Relaxed point defects in SeS2Zn3 (Imm2)

Each is one defect in a periodic cell, named by the atoms that it adds and removes. Nearby atoms may have rearranged, and its site needn't be the most stable one. Unless it was free, the lattice is the bulk crystal's, which may come from another functional.

One S vacancy (S15Se8Zn24, charge +2), loosely relaxed in r2SCAN:
47
Lattice="7.7507 0 -5.479 -7.7507 0 -5.479 0 11.63 0" pbc="T T T"
Zn 0.002 9.679 -9.556
Zn -0.002 6.316 -9.328
Zn 0.001 1.567 -9.214
S -1.977 1.957 -8.203
S 1.978 1.955 -8.202
Se -1.991 5.799 -8.202
Se 1.987 5.797 -8.205
S -1.926 9.679 -8.232
S 1.928 9.678 -8.229
Zn -5.317 3.814 -7.144
Zn 5.316 3.818 -7.142
Zn -1.95 11.598 -6.912
Zn 1.95 11.596 -6.91
Zn -1.881 3.804 -6.781
Zn 1.884 3.804 -6.781
Zn -1.94 7.847 -6.793
Zn 1.939 7.843 -6.793
Zn -5.785 7.865 -6.789
Zn 5.785 7.866 -6.789
Se -0.002 0.001 -5.469
S -3.829 3.868 -5.455
S 0.001 3.865 -5.46
S 3.828 3.87 -5.45
S -3.872 7.792 -5.489
S -0.001 7.759 -5.489
S 3.871 7.795 -5.49
Se -3.887 11.595 -5.477
Se 3.889 11.591 -5.479
Zn 0.002 5.819 -4.221
Zn -3.846 5.872 -4.236
Zn 3.845 5.876 -4.234
Zn -3.879 1.941 -4.125
Zn 3.881 1.939 -4.126
Zn 0 2.001 -4.09
Zn 0.001 9.617 -4.073
Zn -3.879 9.618 -4.037
Zn 3.879 9.618 -4.035
S -1.944 1.926 -2.772
S 1.945 1.926 -2.773
S -1.932 9.678 -2.75
Se 1.919 5.848 -2.721
Se -1.919 5.851 -2.725
S 1.93 9.678 -2.749
Zn -1.967 11.609 -1.473
Zn 1.971 11.609 -1.473
Se 0.001 0.036 -0.043
S 0 7.823 -0.028

One S vacancy (S15Se8Zn24, charge -2), relaxed in r2SCAN:
47
Lattice="7.7507 0 -5.479 -7.7507 0 -5.479 0 11.63 0" pbc="T T T"
Zn -0.426 5.405 -10.207
Zn 0.442 2.338 -10.023
Zn -0.01 9.589 -9.557
S -1.747 2.041 -8.387
Se 1.712 5.739 -8.4
S 2.029 1.932 -8.193
Se -1.977 5.847 -8.208
S -1.95 9.692 -8.215
S 1.945 9.668 -8.219
Zn -1.88 0.118 -7.048
Zn 1.964 0.003 -6.915
Zn -1.909 3.812 -6.857
Zn 1.922 3.839 -6.853
Zn 1.897 7.705 -6.913
Zn -1.96 7.815 -6.788
Zn 5.774 7.834 -6.83
Zn 6.033 4.196 -6.39
Zn -6.023 3.411 -6.299
Se -0.001 0.033 -5.459
Se -3.796 0.077 -5.483
S -3.785 3.839 -5.47
S 0.004 3.879 -5.475
S 3.795 3.908 -5.47
S 3.802 7.701 -5.492
S -3.928 7.799 -5.5
S 0.004 7.762 -5.482
S 7.68 7.759 -5.492
Se -7.693 11.597 -5.453
Se 3.919 11.624 -5.459
Zn -3.983 5.801 -4.221
Zn 3.954 2.061 -4.056
Zn -0.02 5.812 -4.137
Zn 3.742 5.764 -4.06
Zn -0.006 9.634 -4.075
Zn 3.873 9.584 -4.105
Zn -3.874 9.672 -4.11
Zn 0.035 2.059 -3.998
Zn -3.725 2.085 -3.935
Se -2.038 5.869 -2.789
S 1.943 9.639 -2.751
S 2.01 1.929 -2.742
S -1.953 9.736 -2.746
S -1.814 2.134 -2.556
Se 1.82 5.634 -2.551
Zn 1.968 11.609 -1.466
Zn -1.862 0.077 -1.445
Zn 1.853 7.752 -1.342

One S vacancy (S15Se8Zn24, charge +1, atomic moments summing to 0.4 μB), relaxed in r2SCAN:
47
Lattice="7.7507 0 -5.479 -7.7507 0 -5.479 0 11.63 0" pbc="T T T"
Zn 0.001 5.912 -9.608
Zn 0.003 1.972 -9.509
Zn 0.001 9.645 -9.545
S -1.935 1.97 -8.237
S 1.936 1.967 -8.233
Se -1.948 5.799 -8.224
Se 1.949 5.799 -8.224
S -1.935 9.678 -8.228
S 1.936 9.675 -8.229
Zn -5.596 3.808 -6.919
Zn 5.589 3.814 -6.925
Zn -1.928 11.627 -6.945
Zn 1.931 11.622 -6.945
Zn -1.915 3.807 -6.805
Zn 1.916 3.807 -6.804
Zn -5.803 7.846 -6.791
Zn -1.93 7.829 -6.807
Zn 1.931 7.826 -6.806
Zn 5.802 7.85 -6.79
S -3.845 3.866 -5.451
S 0 3.864 -5.479
S -3.869 7.778 -5.488
S 0 7.765 -5.483
S 3.868 7.773 -5.487
Se -3.866 11.628 -5.477
Se 0.001 11.629 -5.469
Se 3.866 11.623 -5.475
S 3.845 3.863 -5.448
Zn -3.858 5.847 -4.205
Zn 0.002 5.814 -4.214
Zn 3.858 5.844 -4.201
Zn -3.874 1.979 -4.071
Zn 0.001 2.007 -4.077
Zn 3.875 1.974 -4.072
Zn -3.872 9.629 -4.061
Zn 0.001 9.622 -4.063
Zn 3.874 9.623 -4.06
S -1.926 1.947 -2.735
S 1.927 1.946 -2.736
Se -1.914 5.829 -2.711
Se 1.914 5.823 -2.707
S -1.938 9.682 -2.743
S 1.938 9.679 -2.743
Zn -1.952 11.619 -1.453
Zn 1.952 11.617 -1.454
Se -0.001 0.037 -0.005
S 0 7.772 -0.007

One S vacancy (S15Se8Zn24, charge -3, atomic moments summing to 0.5 μB), relaxed in r2SCAN:
47
Lattice="7.7507 0 -5.479 -7.7507 0 -5.479 0 11.63 0" pbc="T T T"
Se 0.016 11.61 -10.937
Zn -0.121 5.285 -10.388
Zn 0.196 2.462 -10.235
Zn -0.007 9.597 -9.577
S -1.86 1.994 -8.323
S 1.928 1.953 -8.26
Se -1.866 5.819 -8.278
Se 1.801 5.778 -8.335
S -1.942 9.677 -8.206
S 1.932 9.672 -8.208
Zn -1.931 0.093 -7.009
Zn 1.949 0.053 -6.955
Zn -1.909 3.818 -6.871
Zn 1.911 3.818 -6.863
Zn 1.929 7.719 -6.867
Zn -1.956 7.751 -6.823
Zn 5.829 7.804 -6.827
Zn -6.027 3.725 -6.206
Zn 6.044 3.944 -6.214
Se -3.849 0.044 -5.469
Se -0.009 0.035 -5.466
Se 3.881 0.018 -5.458
S -0.001 3.866 -5.474
S 3.748 3.879 -5.452
S 3.856 7.739 -5.489
S -3.905 7.776 -5.495
S 0.001 7.756 -5.476
S 7.727 7.76 -5.493
S -3.738 3.86 -5.446
Zn -3.897 5.799 -4.16
Zn -0.007 5.798 -4.132
Zn 3.841 5.78 -4.105
Zn -3.895 9.642 -4.101
Zn -0.006 9.635 -4.084
Zn 3.889 9.616 -4.1
Zn -3.804 2.07 -3.955
Zn 0.01 2.053 -3.983
Zn 3.862 2.065 -3.996
S -1.956 9.7 -2.756
S 1.947 9.676 -2.759
S 1.944 1.995 -2.673
Se -1.972 5.792 -2.704
S -1.886 2.059 -2.607
Se 1.906 5.713 -2.625
Zn -1.9 0.044 -1.453
Zn 1.924 0.023 -1.461
Zn 1.881 7.786 -1.351

One Se vacancy (S16Se7Zn24, charge +2), loosely relaxed in r2SCAN:
47
Lattice="7.7507 0 -5.479 -7.7507 0 -5.479 0 11.63 0" pbc="T T T"
Zn 0.003 5.814 -9.705
Zn 0 2.43 -9.227
Zn 0.002 9.198 -9.229
S -1.959 1.94 -8.205
S 1.961 1.938 -8.205
Se -1.924 5.813 -8.225
Se 1.928 5.812 -8.224
S -1.958 9.691 -8.204
S 1.961 9.689 -8.203
Zn -1.919 0 -6.893
Zn 1.918 -0.001 -6.892
Zn -5.786 3.833 -6.8
Zn -1.942 3.837 -6.788
Zn 1.946 3.835 -6.788
Zn 5.785 3.833 -6.8
Zn -5.785 7.791 -6.8
Zn -1.943 7.792 -6.789
Zn 1.946 7.79 -6.789
Zn 5.784 7.794 -6.8
S -3.874 3.887 -5.489
S 0.002 3.864 -5.49
S 3.874 3.883 -5.486
S -3.873 7.743 -5.489
S 3.874 7.745 -5.486
S 0.002 7.762 -5.492
Se -0.003 11.628 -5.451
Se 3.92 0 -5.448
Se -3.918 11.628 -5.444
Zn -3.864 5.815 -4.172
Zn 0.003 5.813 -4.208
Zn 3.87 5.814 -4.173
Zn 0.002 2.014 -4.103
Zn -3.886 2.065 -4.1
Zn 3.888 2.062 -4.097
Zn -3.885 9.562 -4.096
Zn 0.002 9.611 -4.104
Zn 3.889 9.566 -4.098
S -1.934 1.984 -2.764
S 1.934 1.984 -2.762
S -1.932 9.645 -2.762
S 1.934 9.64 -2.763
Se -1.921 5.813 -2.732
Se 1.925 5.812 -2.733
Zn -2.326 0 -1.783
Zn 2.329 11.626 -1.785
S -0.001 3.839 -0.029
S -0.002 7.789 -0.031

One Se vacancy (S16Se7Zn24, charge +1, atomic moments summing to 0.4 μB), relaxed in r2SCAN:
47
Lattice="7.7507 0 -5.479 -7.7507 0 -5.479 0 11.63 0" pbc="T T T"
Zn 0.004 5.814 -9.697
Zn 0.001 2.312 -9.33
Zn 0.005 9.315 -9.33
S -1.955 1.935 -8.224
S 1.958 1.935 -8.226
Se -1.937 5.814 -8.233
Se 1.943 5.813 -8.233
S -1.954 9.693 -8.227
S 1.959 9.692 -8.223
Zn 1.971 0 -6.901
Zn -1.971 11.628 -6.9
Zn -5.787 3.807 -6.824
Zn -1.944 3.823 -6.803
Zn 1.949 3.822 -6.804
Zn 5.788 3.809 -6.823
Zn -5.786 7.82 -6.826
Zn -1.943 7.806 -6.803
Zn 1.949 7.804 -6.802
Zn 5.788 7.819 -6.821
Se -3.995 -0.001 -5.501
S -3.874 3.86 -5.488
S 0.002 3.863 -5.503
S 3.874 3.856 -5.486
S -3.873 7.77 -5.488
S 0.002 7.763 -5.503
S 3.875 7.768 -5.483
Se 0 11.629 -5.474
Se 3.992 11.629 -5.498
Zn -3.857 5.815 -4.207
Zn 0.003 5.812 -4.213
Zn 3.863 5.811 -4.206
Zn -3.852 1.998 -4.093
Zn 0.006 2.019 -4.087
Zn 3.852 1.997 -4.084
Zn -3.851 9.631 -4.09
Zn 0.006 9.607 -4.088
Zn 3.853 9.631 -4.087
S -1.918 1.953 -2.755
S -1.916 9.675 -2.752
S 1.919 1.942 -2.743
Se -1.928 5.814 -2.735
Se 1.933 5.812 -2.735
S 1.92 9.685 -2.747
Zn -1.802 0 -1.512
Zn 1.768 11.627 -1.481
S 0.001 3.85 -0.036
S 0.001 7.777 -0.037

One Se vacancy (S16Se7Zn24, charge -3, atomic moments summing to 0.5 μB), relaxed in r2SCAN:
47
Lattice="7.7507 0 -5.479 -7.7507 0 -5.479 0 11.63 0" pbc="T T T"
Zn -0.287 1.54 -9.907
Zn 0.297 10.007 -9.819
Zn 0.008 5.795 -9.74
S 1.831 1.903 -8.313
S -1.822 9.729 -8.308
S -2.011 1.966 -8.177
Se -1.927 5.816 -8.215
Se 1.943 5.813 -8.213
S 2.039 9.648 -8.151
Zn 2.026 0.015 -6.932
Zn 1.928 3.732 -6.885
Zn -1.916 7.892 -6.882
Zn -2.028 11.623 -6.923
Zn -1.969 3.797 -6.792
Zn 5.818 3.804 -6.836
Zn -5.816 7.844 -6.835
Zn 1.987 7.818 -6.77
Se 4.032 0.039 -5.524
S 3.851 3.83 -5.501
S 7.715 3.848 -5.48
S -3.928 3.869 -5.495
S 0.005 3.864 -5.507
S -7.712 7.752 -5.47
S -3.846 7.803 -5.505
S 0.005 7.769 -5.502
S 3.941 7.762 -5.473
Se -4.046 11.594 -5.529
Se 0.002 11.628 -5.498
Zn -3.885 5.836 -4.241
Zn 0.002 5.815 -4.217
Zn 3.894 5.791 -4.228
Zn -3.935 1.931 -4.092
Zn 3.925 9.699 -4.069
Zn 3.784 1.943 -4
Zn 0.005 1.996 -4.043
Zn 0.021 9.635 -4.03
Zn -3.775 9.693 -4.01
S -1.981 2.001 -2.81
Se -1.949 5.84 -2.756
Se 1.95 5.8 -2.755
S 1.977 9.666 -2.773
S 1.873 1.885 -2.697
S -1.867 9.752 -2.694
Zn 1.862 3.751 -1.365
Zn -1.859 7.884 -1.354
Zn -1.237 0.474 -0.983
Zn 1.122 11.16 -0.84

One Zn vacancy (S16Se8Zn23, charge -2), relaxed in r2SCAN:
47
Lattice="7.7507 0 -5.479 -7.7507 0 -5.479 0 11.63 0" pbc="T T T"
S -0.001 3.902 -10.946
S 0 7.725 -10.946
Se -0.002 11.629 -10.935
Zn -0.003 2.081 -9.602
Zn 0.002 9.545 -9.601
Se -1.798 5.815 -8.279
Se 1.791 5.812 -8.281
S -1.934 1.964 -8.211
S 1.929 1.963 -8.213
S -1.932 9.664 -8.212
S 1.93 9.664 -8.211
Zn 1.942 -0.001 -6.957
Zn -1.945 11.629 -6.958
Zn -5.886 3.817 -6.765
Zn 5.885 3.819 -6.764
Zn -1.965 3.918 -6.84
Zn 1.963 3.915 -6.841
Zn -1.965 7.712 -6.839
Zn 1.963 7.708 -6.841
Zn -5.885 7.811 -6.765
Zn 5.885 7.811 -6.764
S -3.89 3.867 -5.484
S -0.001 3.856 -5.483
S 3.887 3.867 -5.484
S -3.89 7.761 -5.484
S -0.002 7.771 -5.482
S 3.886 7.76 -5.485
Se -3.887 11.628 -5.475
Se -0.002 11.629 -5.475
Se 3.884 11.627 -5.475
Zn -0.004 5.813 -4.192
Zn -3.897 2.025 -4.071
Zn -0.003 2.019 -4.068
Zn 3.894 2.024 -4.07
Zn -3.984 5.814 -4.128
Zn 3.978 5.813 -4.128
Zn -3.895 9.602 -4.07
Zn -0.001 9.608 -4.067
Zn 3.895 9.6 -4.07
S -1.95 1.955 -2.751
S 1.944 1.954 -2.753
S -1.948 9.674 -2.751
S 1.945 9.675 -2.752
Se -1.961 5.815 -2.744
Se 1.954 5.813 -2.745
Zn -1.918 -0.001 -1.47
Zn 1.916 0 -1.47

One Zn vacancy (S16Se8Zn23, charge -1, atomic moments summing to 0.7 μB), relaxed in r2SCAN:
47
Lattice="7.7507 0 -5.479 -7.7507 0 -5.479 0 11.63 0" pbc="T T T"
Se -0.001 11.628 -10.938
Zn 0.021 2.069 -9.598
Zn -0.02 9.559 -9.596
S -1.918 1.96 -8.228
S 1.943 1.955 -8.22
Se -1.791 5.821 -8.234
Se 1.764 5.809 -8.242
S -1.946 9.673 -8.219
S 1.917 9.67 -8.23
Zn -1.949 0.004 -6.952
Zn 1.948 11.624 -6.952
Zn -5.875 3.797 -6.78
Zn -1.906 3.849 -6.813
Zn 5.9 3.813 -6.772
Zn 1.961 3.863 -6.821
Zn -5.901 7.813 -6.766
Zn -1.955 7.773 -6.812
Zn 1.909 7.772 -6.822
Zn 5.868 7.826 -6.783
Se -3.888 0.004 -5.478
Se -0.001 -0.001 -5.486
S -7.731 3.901 -5.466
S -3.871 3.866 -5.506
S 0.019 3.858 -5.461
S 3.902 3.861 -5.492
S 7.722 7.727 -5.465
S -3.903 7.761 -5.49
S -0.015 7.771 -5.46
S 3.866 7.766 -5.505
Se 3.886 11.623 -5.476
Zn -3.987 5.804 -4.182
Zn -0.001 5.814 -4.168
Zn 3.975 5.821 -4.195
Zn -3.876 2.019 -4.069
Zn 0.005 2.001 -4.062
Zn 3.895 2.01 -4.073
Zn -3.895 9.618 -4.073
Zn -0.007 9.627 -4.062
Zn 3.872 9.608 -4.067
S 1.952 1.945 -2.757
S -1.937 1.955 -2.751
S -1.954 9.681 -2.757
Se -1.995 5.812 -2.739
Se 1.993 5.814 -2.735
S 1.932 9.67 -2.748
Zn -1.917 0 -1.469
Zn 1.916 11.627 -1.468

One interstitial S atom (S17Se8Zn24, charge -2), loosely relaxed in r2SCAN:
49
Lattice="7.7507 0 -5.479 -7.7507 0 -5.479 0 11.63 0" pbc="T T T"
S 0.001 3.827 -10.93
S -0.002 7.806 -10.932
Zn 0.002 5.816 -9.727
Zn 0.017 1.878 -9.51
Zn 0.017 9.743 -9.514
S -2.148 2.15 -8.25
S 2.164 2.16 -8.242
Se -1.89 5.814 -8.219
Se 1.891 5.817 -8.219
S -2.162 9.478 -8.249
S 2.171 9.469 -8.247
S 0.014 11.62 -8.244
Zn -1.865 -0.001 -6.99
Zn 1.88 0 -6.98
Zn -5.819 3.823 -6.77
Zn 5.818 3.821 -6.765
Zn -1.956 3.86 -6.803
Zn 1.957 3.867 -6.799
Zn -5.817 7.814 -6.768
Zn -1.959 7.77 -6.806
Zn 1.956 7.767 -6.801
Zn 5.813 7.812 -6.767
Se -3.839 0.002 -5.507
Se 3.843 0.001 -5.504
S -3.872 3.945 -5.493
S -0.002 3.861 -5.476
S 3.87 3.947 -5.487
S -3.869 7.684 -5.491
S 3.868 7.687 -5.487
S -0.002 7.778 -5.48
Se -0.002 0.007 -5.137
Zn -0.003 5.82 -4.225
Zn -3.801 2.064 -4.14
Zn 3.806 2.063 -4.137
Zn -3.896 5.813 -4.125
Zn 3.895 5.818 -4.122
Zn -3.795 9.568 -4.144
Zn 3.796 9.568 -4.136
Zn -0.002 2.046 -3.961
Zn -0.002 9.594 -3.966
S -1.96 2.031 -2.738
S 1.958 2.032 -2.742
Se -1.92 5.817 -2.715
Se 1.916 5.819 -2.716
S -1.957 9.603 -2.74
S 1.952 9.607 -2.739
Zn -2.017 0.002 -1.588
Zn 2.018 0.006 -1.584
Se -0.002 0.004 -0.381

One interstitial Se atom (S16Se9Zn24, charge -2), loosely relaxed in r2SCAN:
49
Lattice="7.7507 0 -5.479 -7.7507 0 -5.479 0 11.63 0" pbc="T T T"
Zn 0.055 5.815 -9.849
Zn 0.056 1.962 -9.538
Zn 0.032 9.635 -9.529
Se -1.795 5.664 -8.315
S -1.934 9.645 -8.254
S -1.846 1.939 -8.186
S 1.967 1.963 -8.174
Se 1.958 5.776 -8.239
S 1.298 9.932 -7.409
Zn -1.449 7.702 -6.999
Zn 5.546 7.707 -6.972
Zn 1.955 7.867 -6.851
Zn -1.812 11.58 -6.943
Zn -5.753 3.772 -6.808
Zn -1.873 3.796 -6.758
Zn 1.957 3.852 -6.798
Zn 5.785 3.808 -6.688
Zn -5.893 7.871 -6.661
Zn 1.951 0.225 -6.611
S -3.307 7.491 -5.821
S 7.331 7.617 -5.675
Se -3.791 0.023 -5.532
S -7.693 3.779 -5.509
S -3.842 3.777 -5.485
S 3.793 7.731 -5.459
Se 3.967 0.008 -5.353
S 0.039 3.865 -5.412
S 3.857 3.863 -5.389
S 0.142 7.65 -5.332
Se -0.095 0.165 -5.222
Se -5.65 8.617 -4.45
Zn -3.493 9.437 -4.495
Zn -3.856 5.836 -4.344
Zn 0.014 5.77 -4.056
Zn 3.896 5.838 -4.112
Zn 0.031 9.615 -4.088
Zn -3.857 1.954 -4.04
Zn 3.949 2.008 -3.983
Zn 3.862 9.559 -4.021
Zn -0.053 2.115 -3.881
Se -2.024 5.661 -2.766
S -1.961 9.644 -2.787
S 1.979 1.927 -2.713
S 1.931 9.656 -2.733
S -2.004 1.969 -2.626
Se 1.973 5.822 -2.622
Zn -1.95 11.572 -1.471
Zn 1.97 11.57 -1.426
Se -0.003 -0.001 -0.02

One interstitial Se atom (S16Se9Zn24, charge -1, atomic moments summing to 0.7 μB), loosely relaxed in r2SCAN:
49
Lattice="7.7507 0 -5.479 -7.7507 0 -5.479 0 11.63 0" pbc="T T T"
Zn 0.052 5.779 -9.788
Zn -0.132 9.568 -9.703
Zn 0.051 1.975 -9.558
Se -1.837 5.683 -8.301
S -1.962 9.642 -8.267
S 1.972 1.943 -8.211
S -1.853 1.951 -8.22
Se 1.952 5.768 -8.22
S 1.252 9.847 -7.446
Zn -1.594 7.711 -6.996
Zn -1.793 11.606 -6.989
Zn 5.624 7.713 -6.927
Zn -5.761 3.786 -6.829
Zn -1.883 3.787 -6.766
Zn 1.957 3.809 -6.807
Zn 1.96 0.188 -6.707
Zn 5.794 3.792 -6.711
Zn 1.913 7.784 -6.739
Zn -5.771 7.896 -6.571
S -3.477 7.547 -5.763
Se -3.752 0.063 -5.565
S 7.477 7.624 -5.649
S -3.849 3.809 -5.494
S 3.827 7.723 -5.46
S 0.038 3.845 -5.434
S 3.86 3.843 -5.418
Se 3.947 11.62 -5.397
Se -0.055 0.092 -5.275
S 0.032 7.642 -5.338
Zn -3.411 9.564 -4.45
Zn -3.862 5.811 -4.282
Se -5.582 8.826 -4.176
Zn -3.846 1.984 -4.061
Zn 0.02 5.739 -4.066
Zn 3.868 5.802 -4.131
Zn 3.929 1.991 -4.012
Zn 0.057 9.586 -4.044
Zn 3.842 9.567 -4.037
Zn -0.028 2.07 -3.936
S 1.975 1.927 -2.726
S -1.979 1.964 -2.669
Se -2.005 5.686 -2.748
S -1.904 9.649 -2.743
S 1.954 9.639 -2.69
Se 1.967 5.84 -2.633
Zn -1.931 11.607 -1.471
Zn 1.988 11.592 -1.435
Se 0.012 0.005 -0.031
S 0.054 3.792 -0.038

S in place of one Zn atom (S17Se8Zn23, charge +3, atomic moments summing to 0.7 μB), relaxed in r2SCAN:
48
Lattice="7.7507 0 -5.479 -7.7507 0 -5.479 0 11.63 0" pbc="T T T"
S -0.007 7.733 -10.755
S -0.005 5.989 -9.585
Zn 0.002 1.902 -9.512
Zn 0.001 9.781 -9.394
S -1.95 1.953 -8.264
S 1.95 1.955 -8.262
Se -1.885 5.913 -8.251
Se 1.883 5.911 -8.251
S -1.971 9.72 -8.222
S 1.97 9.724 -8.22
Zn -1.954 0.039 -6.923
Zn 1.955 0.041 -6.918
Zn -5.761 3.728 -6.86
Zn 5.759 3.732 -6.859
Zn -5.668 7.79 -6.857
Zn 5.669 7.794 -6.861
Zn -1.878 3.676 -6.771
Zn 1.877 3.679 -6.77
Zn -1.901 8.001 -6.727
Zn 1.901 7.998 -6.73
Se -3.879 0.001 -5.476
S -3.843 3.858 -5.536
S -0.002 3.867 -5.459
S 3.842 3.858 -5.533
S -3.84 7.788 -5.465
S 0.001 7.773 -5.451
S 3.84 7.78 -5.469
Se -0.001 11.622 -5.495
Se 3.878 11.627 -5.47
Zn -3.798 5.799 -4.316
Zn 3.796 5.797 -4.313
Zn -0.001 5.82 -4.195
Zn -3.856 1.991 -4.09
Zn -0.002 1.96 -4.071
Zn 3.857 1.991 -4.091
Zn 0.001 9.657 -4.057
Zn -3.841 9.674 -4.048
Zn 3.842 9.661 -4.049
S -1.939 1.906 -2.774
S 1.938 1.907 -2.776
Se -1.966 5.785 -2.714
Se 1.962 5.783 -2.715
S -1.912 9.647 -2.713
S 1.911 9.641 -2.711
Zn -1.961 11.616 -1.465
Zn 1.961 11.613 -1.469
S 0 3.552 -0.183
Se 0.001 11.587 -0.038

Zn in place of one S atom (S15Se8Zn25, charge +4), relaxed in r2SCAN:
48
Lattice="7.7507 0 -5.479 -7.7507 0 -5.479 0 11.63 0" pbc="T T T"
Se -0.004 0.024 -10.935
Zn -0.002 9.473 -9.377
Zn 0.005 6.285 -9.339
Zn -0.007 1.562 -9.088
Se -1.986 5.837 -8.203
Se 1.993 5.834 -8.2
S -1.944 9.699 -8.196
S 1.941 9.698 -8.196
S -1.989 1.98 -8.138
S 1.978 1.979 -8.144
Zn 5.237 3.924 -7.151
Zn -5.251 3.927 -7.139
Zn -5.634 11.486 -6.915
Zn 5.625 11.484 -6.91
Zn -1.955 11.603 -6.891
Zn 1.943 11.604 -6.894
Zn -1.877 3.88 -6.788
Zn 1.881 3.878 -6.788
Zn 1.94 7.85 -6.761
Zn -5.776 7.867 -6.75
Zn -1.933 7.851 -6.761
Zn 5.78 7.87 -6.751
S 0.002 3.943 -5.485
S -3.863 7.815 -5.479
S 0.002 7.785 -5.482
S 3.868 7.816 -5.479
Se -0.005 11.613 -5.473
S -3.803 3.92 -5.433
S 3.803 3.918 -5.429
Se -3.839 11.601 -5.396
Se 3.824 11.603 -5.394
Zn -0.004 2.033 -4.315
Zn -4.098 2.005 -4.237
Zn 4.087 2.003 -4.23
Zn -3.85 5.93 -4.202
Zn 0.007 5.867 -4.209
Zn 3.853 5.93 -4.202
Zn 0 9.606 -4.061
Zn -3.88 9.577 -3.999
Zn 3.877 9.577 -3.997
S -1.942 1.956 -2.722
S 1.92 1.962 -2.711
Se -1.906 5.899 -2.724
Se 1.914 5.898 -2.723
S -1.925 9.659 -2.745
S 1.921 9.656 -2.743
Zn -0.015 1.76 -1.559
S 0.002 7.831 -0.016

Zn in place of one S atom (S15Se8Zn25, charge -2), relaxed in r2SCAN:
48
Lattice="7.7507 0 -5.479 -7.7507 0 -5.479 0 11.63 0" pbc="T T T"
Se -0.001 11.335 -10.956
Zn 0.007 5.529 -10.618
Zn -0.026 1.676 -9.509
Zn -0.004 9.446 -9.474
Se 1.801 5.746 -8.359
Se -1.795 5.753 -8.356
S -1.984 1.847 -8.182
S 1.952 1.846 -8.185
S -1.954 9.596 -8.189
S 1.945 9.597 -8.191
Zn -1.86 3.808 -6.891
Zn 1.862 3.803 -6.893
Zn -1.947 7.658 -6.851
Zn 1.941 7.655 -6.861
Zn -1.977 11.563 -6.894
Zn 1.97 11.566 -6.896
Zn -5.743 4.266 -6.4
Zn 5.766 4.249 -6.346
Se -0.005 0.01 -5.467
S 0.001 3.832 -5.478
S -3.676 3.85 -5.453
S -3.902 7.745 -5.532
S -0.001 7.74 -5.508
S 3.901 7.753 -5.546
S 3.675 3.85 -5.449
Se -3.917 11.62 -5.445
Se 3.908 11.624 -5.447
Zn -3.923 5.799 -4.185
Zn 0.002 5.785 -4.2
Zn 3.946 5.812 -4.202
Zn -3.906 9.585 -4.102
Zn -0.001 9.616 -4.112
Zn 3.902 9.59 -4.108
Zn -3.831 2.009 -4.008
Zn -0.018 2.017 -3.98
Zn 3.8 2.01 -4.001
Se -1.977 5.88 -2.792
Se 1.995 5.901 -2.808
S -1.957 9.737 -2.808
S 1.953 9.744 -2.808
S -1.928 2.046 -2.651
S 1.895 2.051 -2.646
Zn -1.908 0.069 -1.472
Zn 1.906 0.07 -1.47
Zn -1.931 7.882 -1.419
Zn 1.933 7.891 -1.41
Zn 0.032 3.246 -0.167
S -0.003 7.791 -0.116

Zn in place of one S atom (S15Se8Zn25, charge -4), loosely relaxed in r2SCAN:
48
Lattice="7.7507 0 -5.479 -7.7507 0 -5.479 0 11.63 0" pbc="T T T"
Zn -0.007 4.897 -10.397
Zn 0.004 9.533 -9.668
Zn -0.026 2.766 -9.134
Se -1.853 5.828 -8.212
Se 1.844 5.832 -8.21
S -1.923 9.646 -8.202
S 1.916 9.647 -8.195
S -2.039 1.903 -8.088
S 2.021 1.909 -8.096
Zn -1.987 11.583 -6.9
Zn 1.985 11.594 -6.903
Zn -1.961 3.869 -6.798
Zn 1.97 3.868 -6.798
Zn -2.007 7.742 -6.809
Zn 1.995 7.744 -6.8
Zn 5.988 4.084 -6.514
Zn -5.96 4.186 -6.469
S -3.812 3.891 -5.454
S 0.002 3.853 -5.484
S 3.834 3.886 -5.468
S 7.734 7.648 -5.474
S -3.957 7.774 -5.496
S -0.01 7.769 -5.509
S 3.951 7.782 -5.495
Se -7.742 11.586 -5.472
Se -3.97 11.574 -5.495
Se -0.003 11.612 -5.491
Se 3.962 11.581 -5.49
Zn -3.979 5.813 -4.156
Zn -0.006 5.807 -4.202
Zn 3.996 5.814 -4.183
Zn -3.932 1.996 -4.118
Zn 3.915 2.004 -4.112
Zn -3.932 9.601 -4.064
Zn -0.007 9.608 -4.108
Zn 3.921 9.608 -4.062
Zn -0.01 2.012 -4.03
S -2.009 1.916 -2.865
S 1.987 1.912 -2.868
Se -1.986 5.874 -2.817
Se 1.996 5.887 -2.84
S -1.949 9.672 -2.796
S 1.935 9.668 -2.798
Zn -1.855 0.037 -1.529
Zn 1.857 0.031 -1.544
Zn -1.854 7.816 -1.352
Zn 1.835 7.814 -1.345
Zn 0.047 2.648 -0.532

Zn in place of one S atom (S15Se8Zn25, charge +3, atomic moments summing to 0.5 μB), relaxed in r2SCAN:
48
Lattice="7.7507 0 -5.479 -7.7507 0 -5.479 0 11.63 0" pbc="T T T"
Zn -0.002 6.278 -9.358
Zn -0.003 9.572 -9.444
Zn -0.001 1.696 -9.274
S -1.969 1.973 -8.196
S 1.965 1.971 -8.193
Se -1.984 5.814 -8.204
Se 1.982 5.811 -8.207
S -1.947 9.687 -8.217
S 1.94 9.685 -8.217
Zn -5.397 3.874 -7.039
Zn 5.393 3.874 -7.039
Zn -1.939 11.61 -6.929
Zn 1.935 11.607 -6.928
Zn -1.88 3.835 -6.794
Zn 1.88 3.835 -6.793
Zn -5.777 7.845 -6.763
Zn -1.938 7.844 -6.78
Zn 1.937 7.84 -6.783
Zn 5.775 7.845 -6.763
S -0.001 3.885 -5.465
S -3.863 7.793 -5.478
S 0 7.771 -5.484
S 3.86 7.79 -5.477
Se -0.003 11.595 -5.488
S -3.808 3.883 -5.44
S 3.806 3.882 -5.437
Se -3.851 11.617 -5.446
Se 3.846 11.614 -5.445
Zn -0.002 1.978 -4.211
Zn 0 5.838 -4.215
Zn -3.851 5.882 -4.21
Zn 3.85 5.881 -4.206
Zn -3.955 1.987 -4.141
Zn 3.952 1.983 -4.143
Zn -0.001 9.604 -4.056
Zn -3.879 9.605 -4.04
Zn 3.874 9.601 -4.04
S -1.894 1.926 -2.716
S 1.889 1.928 -2.716
Se -1.913 5.86 -2.72
Se 1.911 5.86 -2.718
S -1.941 9.641 -2.749
S 1.936 9.641 -2.748
Zn -2.049 11.522 -1.466
Zn 2.044 11.522 -1.466
Zn -0.004 2.33 -1.127
Se -0.003 0.006 -0.048
S -0.002 7.837 -0.02
